Relaxed structures: P6/mmm ZrB2(0001) on P63/mmc Hf(0001)

1 cell of ZrB2(0001) on 1 of Hf(0001), with [2-1-10] along [11-20]; the film is strained by +0.6% and +0.6% in the plane and −0.1% along its normal. The learned potential PET-MAD placed the film on the substrate, for up to three pairs of terminations. DFT then relaxed up to 6 Å on each side of the interface, with the rest of the substrate held and the rest of the film rigid, and the same atoms of each slab alone.

The interface (8 B, 5 Hf and 4 Zr atoms), relaxed in r2SCAN+rVV10:
17
Lattice="3.1827 0 0 -1.5914 2.7563 0 0 0 38.4" pbc="T T F"
Hf 1.588 0.919 7.146
Hf -0.001 1.836 9.567
Hf 1.591 0.919 12.129
Hf -0.001 1.839 14.615
Hf 1.599 0.922 17.204
B 0.008 0.004 18.898
B 0.007 1.841 18.9
Zr 1.599 0.923 20.688
B 0.009 0.004 22.454
B 0.007 1.842 22.455
Zr 1.599 0.923 24.223
B 0.008 0.005 25.994
B 0.008 1.842 25.994
Zr 1.598 0.922 27.743
B 0.006 0.002 29.55
B 0.006 1.841 29.55
Zr 1.597 0.924 31.248

The strained slab of P6/mmm ZrB2(0001) alone (8 B and 4 Zr atoms), relaxed in r2SCAN+rVV10:
12
Lattice="3.1827 0 0 -1.5914 2.7563 0 0 0 25.6" pbc="T T F"
B 0.016 0.004 6.661
B 0.006 1.846 6.66
Zr 1.602 0.925 8.299
B 0.012 0.005 10.1
B 0.009 1.845 10.1
Zr 1.602 0.926 11.87
B 0.011 0.007 13.641
B 0.011 1.844 13.641
Zr 1.6 0.925 15.39
B 0.008 0.004 17.198
B 0.009 1.843 17.198
Zr 1.599 0.926 18.896
